Relaxed crystal structures

Ca2Bi2O2Se3 (C2/m), relaxed in rev-vdW-DF2:
{"group": "C2/m", "cell": {"a": 13.217, "b": 4.006, "c": 9.212, "beta": 122.52}, "sites": [["Ca", "4i", 0.1184, 0, 0.4027], ["Bi", "4i", 0.3063, 0, 0.8677], ["O", "4i", 0.3123, 0, 0.6396], ["Se", "2a", 0, 0, 0], ["Se", "4i", 0.3812, 0, 0.2886]]}

YNbO4 (C2/c), relaxed in rev-vdW-DF2:
{"group": "C2/c", "cell": {"a": 7.056, "b": 10.983, "c": 5.09, "beta": 131.47}, "sites": [["Y", "4e", 0, 0.1291, 0.25], ["Nb", "4e", 0, 0.6061, 0.25], ["O", "8f", 0.1593, 0.2894, 0.6604], ["O", "8f", 0.2469, 0.468, 0.2061]]}

LaInO (P4/nmm), relaxed in rev-vdW-DF2:
{"group": "P4/nmm", "origin": 2, "cell": {"a": 4.058, "c": 8.575}, "sites": [["La", "2c", 0.25, 0.25, 0.1413], ["In", "2c", 0.25, 0.25, 0.5852], ["O", "2a", 0.75, 0.25, 0]]}

Ba2InO (Cmcm), relaxed in rev-vdW-DF2:
{"group": "Cmcm", "cell": {"a": 3.976, "b": 21.345, "c": 5.391}, "sites": [["Ba", "4c", 0, 0.1067, 0.25], ["Ba", "4c", 0, 0.2899, 0.25], ["In", "4c", 0, 0.4598, 0.25], ["O", "4c", 0, 0.7068, 0.25]]}
